Relaxed surfaces of Ba2MnO3 (C2/c)

Miller indices refer to the conventional cell with roughly a = 5.8 Å, b = 11.6 Å, c = 12.7 Å, beta = 93.7°. A slab's termination, or an adsorbate's site, needn't be the most stable one. Unless it was free, the lattice is the bulk crystal's, which may come from another functional.

A (10-1) slab (32 Ba, 16 Mn and 48 O atoms), relaxed in r2SCAN+U:
96
Lattice="11.5998 0 0 0 13.6182 0 0 0 25.3748" pbc="T T F"
Mn 0.084 5.374 8.127
Mn 5.716 12.183 8.127
Ba 8.175 5.551 8.217
Ba 9.225 12.361 8.217
O 1.917 5.903 8.434
Ba 4.5 6.397 8.417
O 3.883 12.712 8.434
Ba 1.3 13.206 8.417
O 6.025 4.034 8.532
O 11.375 10.843 8.532
O 6.89 0.155 8.571
O 10.371 3.983 8.595
O 10.51 6.964 8.571
O 7.028 10.792 8.595
Ba 4.56 1.672 8.762
Ba 1.24 8.481 8.762
O 10.466 0.784 9.051
O 6.933 7.593 9.051
O 1.97 1.956 9.255
Mn 0.017 2.504 9.269
O 3.83 8.765 9.255
Mn 5.782 9.313 9.269
Ba 8.248 2.216 9.418
Ba 9.151 9.025 9.418
Mn 5.893 4.265 10.535
Mn 11.507 11.074 10.535
Ba 2.328 4.462 10.652
Ba 3.472 11.271 10.652
O 7.837 4.697 10.901
O 9.563 11.507 10.901
O 4.644 5.849 10.99
O 1.156 12.658 10.99
Ba 10.393 5.405 11.086
Ba 7.007 12.214 11.086
O 4.612 2.828 11.186
O 1.188 9.637 11.186
O 11.525 2.865 11.327
O 5.874 9.674 11.327
Ba 10.428 0.358 11.742
O 1.13 6.615 11.709
Ba 6.971 7.168 11.742
O 4.67 13.424 11.709
O 7.853 1.143 11.81
O 9.547 7.952 11.81
Ba 2.422 1.209 11.934
Ba 3.377 8.018 11.934
Mn 5.843 1.462 12.052
Mn 11.557 8.271 12.052
Mn 0.043 3.211 13.323
Mn 5.757 10.02 13.323
Ba 8.223 3.464 13.439
Ba 9.177 10.273 13.439
O 2.053 3.53 13.567
Ba 4.628 4.314 13.633
O 3.747 10.339 13.567
Ba 1.171 11.123 13.633
O 10.471 4.867 13.666
O 6.929 11.676 13.666
O 5.726 1.807 14.049
O 0.074 8.616 14.049
O 10.412 1.845 14.191
O 6.988 8.654 14.191
Ba 1.208 6.076 14.289
Ba 4.592 12.886 14.289
O 6.957 5.632 14.386
O 10.443 12.441 14.386
O 3.764 6.785 14.475
O 2.036 13.594 14.475
Ba 8.127 0.211 14.722
Ba 9.273 7.021 14.722
Mn 0.092 0.406 14.841
Mn 5.708 7.216 14.841
Ba 2.448 2.456 15.956
Ba 3.352 9.265 15.956
Mn 5.817 2.168 16.107
O 7.77 2.716 16.122
Mn 11.583 8.977 16.107
O 9.63 9.525 16.122
O 4.666 3.889 16.325
O 1.134 10.698 16.325
Ba 10.36 3.001 16.613
Ba 7.04 9.81 16.613
O 0.226 0.638 16.844
O 4.571 0.689 16.782
O 1.09 4.517 16.806
O 5.574 7.447 16.844
O 1.229 7.498 16.782
O 4.71 11.326 16.806
O 9.684 5.579 16.942
O 7.716 12.388 16.942
Ba 7.1 5.084 16.958
Ba 10.3 11.893 16.958
Ba 3.425 5.93 17.158
Mn 11.516 6.108 17.248
Ba 2.375 12.739 17.158
Mn 5.884 12.917 17.248

A (010) slab (16 Ba, 8 Mn and 24 O atoms), relaxed in r2SCAN+U:
48
Lattice="5.8257 0 0 0.8326 12.6698 0 0 0 26.3698" pbc="T T F"
Ba 4.447 1.862 8.01
Ba 1.795 4.473 8.01
O 1.117 1.718 8.296
O 5.125 4.618 8.296
Ba 4.798 7.258 9.011
Ba 2.275 11.746 9.011
O 2.061 6.618 9.193
O 6.447 9.5 9.216
O 5.016 12.387 9.192
O 3.123 3.166 10.115
Mn 1.875 8.379 10.242
Mn 5.198 10.625 10.242
Mn 1.397 2.115 10.261
Mn 4.845 4.22 10.262
O 3.534 9.506 10.381
O 1.552 0.385 11.331
O 4.69 5.95 11.333
O 0.21 3.167 11.537
Ba 4.357 0.922 11.551
Ba 1.886 5.413 11.551
O 1.599 7.991 12.285
O 5.477 11.012 12.285
Ba 4.811 8.272 12.607
Ba 2.264 10.733 12.607
Ba 1.482 1.937 13.763
Ba 4.761 4.398 13.763
O 4.095 1.656 14.085
O 2.148 4.677 14.085
Ba 1.86 7.257 14.818
O 3.539 9.502 14.832
Ba 5.215 11.747 14.819
O 4.881 6.72 15.039
O 2.194 12.285 15.037
O 6.031 3.171 15.988
Mn 4.372 2.044 16.128
Mn 1.869 4.29 16.128
Mn 4.726 8.45 16.109
Mn 2.348 10.555 16.108
O 0.626 9.501 16.255
O 4.557 0.283 17.177
O 3.118 3.165 17.154
O 1.686 6.052 17.178
Ba 1.469 0.923 17.359
Ba 4.772 5.411 17.359
O 4.447 8.053 18.074
O 2.629 10.953 18.073
Ba 1.95 8.197 18.36
Ba 5.124 10.808 18.36

A (11-1) slab (24 Ba, 12 Mn and 36 O atoms), relaxed in r2SCAN+U:
72
Lattice="6.4903 0 0 -2.2409 13.4326 0 0 0 29.6969" pbc="T T F"
Ba -0.653 6.361 7.914
Mn 3.153 4.014 8.124
O 1.622 5.193 8.172
O 2.369 2.235 8.444
Ba -0.888 13.36 8.417
O 0.995 8.199 8.605
Ba 2.779 10.018 8.806
O 1.517 12.471 8.834
O 4.867 4.138 9.095
Mn 2.309 6.781 9.216
O 4.128 7.569 9.546
Ba 4.387 1.393 9.752
O -1.151 11.211 10.023
Ba 0.812 3.603 10.254
O 0.352 0.945 10.623
Mn 0.719 11.799 10.57
Ba -0.365 8.718 10.748
O 1.547 6.283 11.091
O 1.916 10.254 11.173
Ba 4.034 5.122 11.524
Mn 1.921 0.987 11.903
Ba 3.857 12.026 11.942
O 1.357 13.249 11.855
O 2.911 2.78 11.953
Ba 2.902 8.289 12.688
Mn 0.636 5.874 12.843
O -0.35 4.063 12.874
O -1.042 7.047 12.96
Ba 4.955 1.718 13.404
O -1.627 10.062 13.413
O 1.067 0.571 13.682
Ba 0.542 11.693 13.94
O 2.292 5.83 14.066
Mn -0.457 8.57 14.175
Ba 1.679 3.198 14.479
O 1.427 9.231 14.631
O 2.73 12.847 15.066
Ba 4.719 5.448 15.22
Mn 0.364 0.076 15.523
O 4.106 2.816 15.63
Ba 3.615 10.386 15.759
O -1.16 8.075 16.015
Ba 1.443 6.928 16.295
O -0.706 12.016 16.283
O 0.949 1.598 16.737
O 0.259 4.582 16.821
Mn 5.762 2.772 16.854
Ba 3.496 0.357 17.011
O 3.487 5.866 17.744
Mn 4.477 7.659 17.794
O 2.8 8.83 17.842
Ba 0.3 10.052 17.758
Ba 2.363 3.524 18.175
O 2.241 11.824 18.524
O 4.85 2.363 18.605
Ba -1.967 13.361 18.95
O -0.444 7.7 19.074
Mn 3.438 10.279 19.128
Ba 5.587 5.043 19.445
O -1.182 10.867 19.675
Ba 2.011 7.252 19.947
O 2.271 1.077 20.152
Mn 4.09 1.864 20.481
O 1.532 4.507 20.603
O 2.64 9.607 20.863
Ba 1.379 12.06 20.893
O 5.404 0.447 21.092
O 4.03 6.409 21.252
Ba -1.445 8.718 21.282
O 4.778 3.452 21.524
Mn 3.246 4.631 21.574
Ba 0.562 2.284 21.785

A (100) slab (32 Ba, 16 Mn and 48 O atoms), relaxed in r2SCAN+U:
96
Lattice="11.5998 0 0 0 12.6972 0 0 0 27.4262" pbc="T T F"
O 0.284 2.749 8.248
O 7.101 9.559 8.155
Ba 10.341 1.142 9.139
Ba 9.062 8.372 9.129
Mn 5.75 8.544 9.104
O 7.885 1.923 9.278
Ba 2.369 2.047 9.298
Mn 5.981 1.959 9.333
Mn 0.02 4.338 9.345
Ba 7.123 11.663 9.317
O 10.516 6.057 9.401
Ba 1.292 7.265 9.411
O 3.783 8.076 9.364
O 4.706 0.51 9.476
Ba 4.589 5.617 9.523
Ba 8.302 4.612 9.574
O 6.929 6.847 9.639
Ba 3.451 10.914 9.642
O 1.16 12.393 9.586
Mn 11.59 10.824 9.65
O 9.693 11.066 9.72
O 2.021 4.864 9.874
O 1.199 9.644 10.644
O 5.601 3.405 10.651
O 10.373 3.405 10.838
O 5.805 9.752 10.832
O 9.557 8.324 11.895
O 2.005 1.977 11.985
Mn 11.535 8.756 12.027
Ba 8.239 2.157 12.143
Mn 0.016 2.415 12.078
O 4.661 6.159 12.128
Ba 4.552 1.206 12.224
Ba 7.016 7.593 12.172
Ba 3.431 8.505 12.17
O 6.941 12.549 12.217
Ba 10.411 5.705 12.297
O 1.137 7.116 12.299
O 10.444 0.743 12.398
Mn 5.827 4.486 12.384
Ba 2.38 4.712 12.426
Ba 9.186 11.08 12.389
Ba 1.196 12.104 12.373
O 7.802 4.929 12.484
Mn 5.753 10.893 12.461
O 3.75 11.317 12.485
O 4.606 3.529 13.675
O 0 9.914 13.664
O 0 3.547 13.764
O 6.996 9.931 13.752
O 7.851 2.143 14.942
O 3.8 8.531 14.943
O 1.158 0.02 15.032
Ba 2.416 2.38 15.037
Mn 5.848 2.567 14.967
Ba 9.222 8.748 15
Mn 5.775 8.974 15.044
Ba 10.406 1.356 15.055
O 10.465 6.344 15.129
Ba 1.191 7.754 15.128
O 4.66 0.911 15.212
Ba 7.049 12.254 15.203
Ba 8.17 4.955 15.256
Ba 4.585 5.867 15.255
O 6.94 7.301 15.3
Ba 3.364 11.303 15.283
Mn 0.066 4.704 15.402
Mn 11.585 11.044 15.351
O 9.597 11.483 15.443
O 2.044 5.136 15.532
O 5.794 3.708 16.596
O 1.23 10.054 16.588
O 10.403 3.816 16.784
O 6 10.056 16.776
O 9.58 8.597 17.554
O 1.908 2.394 17.707
O 10.441 1.068 17.843
Ba 8.15 2.546 17.784
Mn 0.012 2.636 17.78
O 4.671 6.613 17.789
Ba 7.012 7.842 17.904
Ba 3.299 8.848 17.853
O 6.895 0.253 17.952
Ba 10.308 6.197 18.015
O 1.084 7.404 18.025
Ba 4.478 1.797 18.111
O 7.817 5.382 18.063
Mn 11.582 9.123 18.082
Ba 9.233 11.413 18.129
Mn 5.621 11.501 18.096
O 3.717 11.536 18.151
Mn 5.85 4.915 18.325
Ba 2.539 5.088 18.297
Ba 1.262 12.319 18.286
O 11.319 10.712 19.178
O 4.498 3.901 19.274
